Relaxed surfaces of AgCu3O2 (I4132)

Miller indices refer to the conventional cell with roughly a = 8.8 Å. A slab's termination, or an adsorbate's site, needn't be the most stable one. Unless it was free, the lattice is the bulk crystal's, which may come from another functional.

A (111) slab (20 Ag, 60 Cu and 40 O atoms), relaxed in r2SCAN+U:
120
Lattice="12.4318 0 0 6.2159 10.7663 0 0 0 25.9369" pbc="T T F"
O 13.365 3.475 7.234
O 8.759 8.22 7.234
O 15.171 9.837 7.234
Cu 12.694 1.797 7.72
Cu 7.641 9.641 7.72
Cu 16.96 10.094 7.72
O 6.216 3.589 7.774
Cu 14.312 4.93 7.918
Cu 9.545 6.673 7.918
Ag 12.432 7.178 7.862
Cu 13.438 9.929 7.918
Ag 11.574 4.349 8.018
Ag 15.311 7.849 8.018
Ag 10.411 9.335 8.018
O 0 0 8.056
Cu 6.064 1.805 8.247
Cu 7.837 4.349 8.247
Cu 4.747 4.612 8.247
Cu 8.92 0.771 8.252
Cu 2.424 2.656 8.252
Cu 7.304 7.339 8.252
O 9.623 4.951 8.565
O 15.765 5.858 8.565
O 11.908 10.724 8.565
O 9.231 1.838 9.758
O 3.192 1.853 9.758
O 6.224 7.075 9.758
O 12.432 7.178 10.091
Ag 0 0 10.209
Cu 4.698 2.725 10.352
Cu 7.723 2.706 10.352
Cu 6.227 5.336 10.352
Cu 9.472 5.293 10.399
Cu 15.544 5.557 10.399
Cu 12.28 10.683 10.399
Ag 10.988 2.682 10.465
Ag 17.046 8.175 10.465
Ag 9.261 10.675 10.465
Cu 12.604 5.427 10.635
Cu 10.83 7.904 10.635
Cu 13.862 8.201 10.635
Cu 9.203 0.205 10.665
Cu 1.792 2.694 10.665
Cu 7.653 7.867 10.665
O 6.216 3.589 10.939
O 12.708 3.648 11.136
O 9.237 8.703 11.136
O 15.35 9.181 11.136
O 15.376 5.312 12.237
O 9.344 5.56 12.237
O 12.575 10.66 12.237
O 0 0 12.333
Cu 13.91 6.239 12.944
Cu 10.88 6.367 12.944
Cu 12.506 8.927 12.944
Cu 7.828 0.796 12.968
Cu 10.88 0.811 12.992
Cu 1.478 0.939 12.992
Ag 4.654 0.883 12.968
Cu 2.992 3.589 12.968
Ag 6.216 3.589 12.968
Ag 9.34 3.589 12.968
Cu 12.661 3.589 12.968
Ag 4.654 6.294 12.968
Cu 7.828 6.381 12.968
Cu 9.209 8.773 12.968
Cu 6.29 9.017 12.992
Cu 15.425 9.171 12.968
O 12.432 7.178 13.604
O 9.344 1.617 13.7
O 2.944 1.865 13.7
O 6.359 7.284 13.7
O 12.708 3.529 14.801
O 9.134 8.762 14.801
O 15.453 9.241 14.801
O 6.216 3.589 14.998
Cu 12.604 1.75 15.302
Cu 14.224 4.484 15.272
Cu 9.203 6.972 15.272
Cu 7.646 9.742 15.302
Cu 17.046 10.04 15.302
Cu 13.869 10.077 15.272
Cu 3.112 1.621 15.538
Cu 9.472 1.884 15.538
Ag 10.988 4.495 15.472
Cu 6.064 7.261 15.538
Ag 15.476 7.269 15.472
Ag 10.831 9.769 15.472
Cu 6.227 1.842 15.585
Cu 4.698 4.453 15.585
Cu 7.723 4.472 15.585
Ag 12.432 7.178 15.728
O 0 0 15.845
O 6.224 0.102 16.179
O 3.192 5.325 16.179
O 9.231 5.339 16.179
O 3.333 1.32 17.372
O 9.623 2.227 17.372
O 5.692 7.22 17.372
Cu 4.747 2.565 17.69
Cu 7.837 2.828 17.69
Cu 14.855 4.522 17.685
Cu 6.064 5.373 17.69
Cu 8.92 6.407 17.685
Cu 13.52 10.604 17.685
Ag 11.574 2.829 17.919
O 12.432 7.178 17.881
Ag 16.627 8.609 17.919
Ag 9.095 10.095 17.919
Cu 9.545 0.505 18.019
Cu 1.88 2.247 18.019
Cu 7.222 8.014 18.019
Ag 0 0 18.075
O 6.216 3.589 18.163
Cu 12.694 5.38 18.217
Cu 10.744 7.849 18.217
Cu 13.857 8.303 18.217
O 13.365 3.702 18.703
O 8.955 8.107 18.703
O 14.975 9.723 18.703

A (110) slab (8 Ag, 24 Cu and 16 O atoms), relaxed in r2SCAN+U:
48
Lattice="7.6129 0 0 -2.5376 7.1775 0 0 0 26.8318" pbc="T T F"
Ag 4.044 7.166 7.998
Cu 5.722 5.258 8.633
O 1.169 2.488 8.681
O 5.207 1.655 8.762
O 3.738 5.026 8.776
Ag 1.818 0.509 8.891
Cu -0.634 2.263 8.906
Cu 4.326 3.251 8.933
O -0.055 5.653 8.932
Cu 1.817 5.306 9.017
Cu 4.575 0.811 10.281
Cu 1.871 2.993 10.276
Cu -0.4 4.511 10.423
Cu 4.112 5.935 10.433
O 6.365 3.381 11.683
Cu 4.511 3.491 11.737
Cu 6.802 1.586 11.802
O 2.662 3.645 11.822
Cu 1.931 5.367 11.785
O 1.328 7.131 11.777
O 4.737 6.972 11.86
Ag -0.773 7.102 11.872
Cu 4.463 0.696 13.355
Ag 1.849 2.617 13.431
Ag -0.686 4.41 13.401
Cu 4.243 6.234 13.476
O 4.995 1.407 14.972
Cu 6.841 1.559 15.03
Ag 4.416 3.433 14.959
Cu 1.879 5.404 15.046
O 0.012 5.519 15.01
Cu 1.787 0.034 15.095
O 1.066 1.745 15.148
O 3.743 5.424 15.055
Cu 4.225 0.472 16.399
Cu 1.849 2.921 16.408
Cu -0.339 4.556 16.556
Cu 4.314 6.378 16.55
Cu 1.86 5.276 17.815
Cu -0.193 1.951 17.926
O 2.811 3.627 17.9
Ag 4.95 3.678 17.941
Cu -0.915 6.957 17.899
O 7.438 0.077 18.07
O 0.955 6.994 18.055
Cu 3.05 1.764 18.199
O -0.582 3.726 18.151
Ag 5.408 0.818 18.834

A (321) slab (20 Ag, 60 Cu and 40 O atoms), relaxed in r2SCAN+U with the first 40 atoms held:
120
Lattice="7.6129 0 0 -2.5376 18.9899 0 0 0 26.1469" pbc="T T F"
Cu 4.441 4.259 11.283
Cu 1.779 9.09 11.254
Cu -0.758 13.986 11.283
Ag 4.441 18.651 11.311
Cu 6.978 2.812 11.784
O 2.361 7.46 11.899
Ag 4.441 7.46 11.899
O 6.52 7.46 11.899
Ag 1.903 12.208 11.899
O 5.134 16.798 11.953
Cu -0.634 16.856 12.014
O 1.21 16.924 12.062
Cu -0.51 5.781 12.4
Cu 2.027 1.084 12.544
Ag 4.441 10.512 12.486
Cu 1.903 15.309 12.63
Cu 1.903 4.02 12.93
O 0.059 4.101 12.91
O 3.748 3.944 12.965
O -1.328 13.721 13.019
Cu -0.51 8.734 13.102
Cu 4.441 13.713 13.102
O 2.596 13.69 13.182
Cu 1.779 18.295 13.16
Cu 4.317 2.307 13.603
Cu 1.779 7.204 13.632
Cu 4.441 16.467 13.632
Ag -0.634 11.869 13.661
Cu -0.634 15.02 14.133
O 1.445 0.678 14.248
O 4.899 0.678 14.248
Ag 6.978 0.678 14.248
Ag 4.441 5.426 14.248
O 0.059 10.016 14.303
Cu 1.903 10.074 14.363
O 3.748 10.142 14.411
Cu -0.51 17.989 14.749
Ag 6.978 3.73 14.836
Cu 2.027 13.291 14.893
Cu 4.441 8.527 14.979
O 3.785 2.506 7.247
O 2.985 11.505 7.321
Cu 4.788 11.19 7.547
O -1.001 11.241 7.618
Ag 1.776 1.95 7.74
Cu 4.6 1.037 7.978
Ag 2.494 5.581 8.072
Cu -0.291 9.661 8.177
Cu 3.352 13.044 8.243
O 3.953 8.46 8.259
O -1.452 17.493 8.256
Cu 4.462 18.104 8.419
O 2.678 18.361 8.365
Cu 4.407 3.655 8.47
O 0.345 7.967 8.509
Cu 2.153 8.237 8.506
Cu -0.675 12.705 8.657
Cu 2.128 10.906 8.84
Ag 4.737 6.733 9.034
Cu 7.236 1.503 9.093
Cu -0.944 15.966 9.088
Cu 4.535 9.666 9.483
O -0.261 14.299 9.534
O 3.911 14.277 9.54
Ag -0.72 18.888 9.555
Cu -0.577 4.663 9.727
O 1.247 4.664 9.671
O 5.205 4.79 9.684
Ag 1.814 14.5 9.848
Ag 1.934 17.585 10.146
Cu 1.754 2.982 10.206
Cu -0.351 7.734 10.19
Cu 4.691 12.696 10.257
O 1.329 10.731 10.542
Cu -0.522 10.812 10.565
O 5.241 10.936 10.649
Cu 4.384 1.54 10.729
O 6.221 1.54 10.735
Cu 4.528 15.531 10.734
O 2.538 1.422 10.818
Cu 1.749 6.029 10.845
Cu 4.354 11.785 15.08
Cu -0.399 7.037 15.205
O 5.339 6.954 15.239
Cu 2.251 2.002 15.257
O -0.056 16.295 15.323
Cu 1.802 16.322 15.255
O 3.679 16.506 15.314
O 1.439 7.017 15.448
Cu 4.15 14.79 15.84
Ag 2.051 5.069 15.884
Cu -0.504 9.549 16.022
Cu 4.617 0.517 16.053
O 4.972 13.182 16.193
Cu 4.873 3.408 16.443
O 2.933 3.247 16.467
Cu 2.266 8.352 16.475
O 1.649 12.707 16.637
Cu 5.575 5.869 16.735
Ag -0.698 14.11 16.658
Ag 5.126 17.309 16.707
Cu 2.503 11.103 17.054
Cu 1.834 14.521 17.279
Cu 1.41 2.827 17.431
Cu 4.889 11.784 17.45
Ag -0.094 11.561 17.594
O 3.052 9.479 17.699
Cu 4.859 9.462 17.69
O -0.922 9.378 17.837
Ag 2.488 16.987 17.759
O 4.592 0.304 17.87
Cu 5.913 1.577 17.935
Cu 6.799 4.042 17.966
Cu 0.309 18.743 17.989
Cu -0.973 7.532 18.113
Cu 0.539 0.628 18.35
Ag 0.039 16.09 18.324
O -0.096 2.386 18.432
O 6.29 5.726 18.404
O -1.314 17.93 18.354

A (211) slab (12 Ag, 36 Cu and 24 O atoms), relaxed in r2SCAN+U:
72
Lattice="7.6129 0 0 0 12.4318 0 0 0 25.0785" pbc="T T F"
O 0.768 5.901 7.247
Cu 6.729 6.577 7.603
O 5.048 7.23 7.607
Cu 1.669 7.277 8.023
Cu 1.455 4.58 8.269
Ag 4.467 9.304 8.278
Cu 0.466 9.403 8.477
Ag 2.456 0.984 8.589
O 2.306 8.956 8.634
O 5.991 3.259 8.857
Cu 2.427 10.931 8.863
O 2.345 3.131 8.967
Ag 4.804 12.06 9.022
Cu 4.195 3.19 9.063
Cu 4.301 6.494 9.064
O 6.382 9.716 9.158
Cu 6.631 4.8 9.586
Ag 6.835 1.715 9.903
Cu 6.645 7.936 9.89
Cu 7.136 11.135 10.058
Cu 1.593 6.131 10.477
O 7.34 6.275 10.505
Cu 1.866 8.964 10.515
O 3.447 6.009 10.637
Cu 1.924 3.18 10.757
O 0.254 0.156 10.912
Cu 2.121 12.362 10.972
O 3.974 12.297 11.192
Cu 4.172 4.553 11.515
Ag 4.348 7.635 11.654
Cu 4.431 1.52 11.85
Cu 4.538 10.761 12.023
O 1.208 9.207 12.251
Cu 6.978 0.122 12.539
O 1.459 3.182 12.547
O 4.885 3.182 12.532
Ag 6.978 3.204 12.539
Ag 6.978 6.221 12.539
Cu 6.978 9.204 12.539
O 5.136 9.207 12.828
Cu 1.806 10.761 13.056
Cu 1.913 1.52 13.228
Ag 1.996 7.635 13.424
Cu 2.172 4.553 13.563
O 2.37 12.297 13.887
Cu 4.223 12.362 14.106
O 6.09 0.156 14.167
Cu 4.42 3.18 14.321
O 2.897 6.009 14.442
Cu 4.751 6.131 14.602
O 6.617 6.275 14.574
Cu 4.479 8.964 14.564
Cu 6.821 11.135 15.02
Ag 7.121 1.715 15.176
Cu 7.312 7.936 15.189
Cu 7.326 4.8 15.493
O 7.575 9.716 15.92
Cu 2.149 3.19 16.016
Cu 2.043 6.494 16.014
O 3.999 3.131 16.111
Ag 1.541 12.06 16.057
O 0.353 3.259 16.221
Cu 3.917 10.931 16.216
O 4.038 8.956 16.444
Ag 3.888 0.984 16.489
Cu 5.878 9.403 16.602
Cu 4.89 4.58 16.809
Ag 1.877 9.304 16.8
Cu 4.675 7.277 17.055
Cu 7.228 6.577 17.475
O 1.296 7.23 17.471
O 5.576 5.901 17.832

A (211) slab (12 Ag, 36 Cu and 24 O atoms), relaxed in r2SCAN+U:
72
Lattice="7.6129 0 0 0 12.4318 0 0 0 25.0785" pbc="T T F"
O 0.756 5.911 7.274
Cu 6.703 6.566 7.602
O 5.021 7.211 7.58
Cu 1.655 7.295 8.039
Ag 4.46 9.304 8.192
Cu 1.464 4.592 8.282
Cu 0.44 9.415 8.514
Ag 2.464 0.991 8.58
O 2.284 8.977 8.642
Cu 2.435 10.94 8.814
O 5.992 3.249 8.853
O 2.346 3.136 8.974
Cu 4.278 6.496 9.048
Ag 4.799 12.05 9.003
Cu 4.196 3.205 9.068
O 6.348 9.693 9.194
Cu 6.632 4.778 9.603
Ag 6.84 1.707 9.9
Cu 6.636 7.917 9.903
Cu 7.09 11.118 10.094
Cu 1.592 6.124 10.47
O 7.339 6.26 10.507
Cu 1.868 8.99 10.524
O 3.447 6.017 10.637
Cu 1.927 3.184 10.765
O 0.245 0.144 10.907
Cu 2.113 12.357 10.96
O 3.967 12.301 11.177
Cu 4.167 4.549 11.504
Ag 4.343 7.644 11.65
Cu 4.417 1.521 11.846
Cu 4.536 10.773 12.016
O 1.211 9.215 12.261
Cu 6.978 0.12 12.539
O 4.883 3.182 12.525
Ag 6.978 3.196 12.539
Ag 6.978 6.214 12.539
Cu 6.978 9.215 12.539
O 1.461 3.182 12.554
O 5.133 9.215 12.818
Cu 1.808 10.773 13.062
Cu 1.927 1.521 13.233
Ag 2.001 7.644 13.428
Cu 2.177 4.549 13.575
O 2.377 12.301 13.901
Cu 4.231 12.357 14.118
O 6.099 0.144 14.171
Cu 4.417 3.184 14.314
O 2.897 6.017 14.441
Cu 4.752 6.124 14.609
O 6.618 6.26 14.571
Cu 4.476 8.99 14.555
Cu 6.867 11.118 14.984
Ag 7.117 1.707 15.179
Cu 7.321 7.917 15.176
Cu 7.325 4.778 15.475
O 7.609 9.693 15.885
Cu 2.148 3.205 16.01
Cu 2.067 6.496 16.03
O 3.998 3.136 16.105
Ag 1.545 12.05 16.076
O 0.352 3.249 16.226
Cu 3.91 10.94 16.264
O 4.06 8.977 16.436
Ag 3.88 0.991 16.499
Cu 5.904 9.415 16.564
Cu 4.88 4.592 16.797
Ag 1.884 9.304 16.886
Cu 4.689 7.295 17.04
Cu 7.254 6.566 17.476
O 1.323 7.211 17.499
O 5.588 5.911 17.805
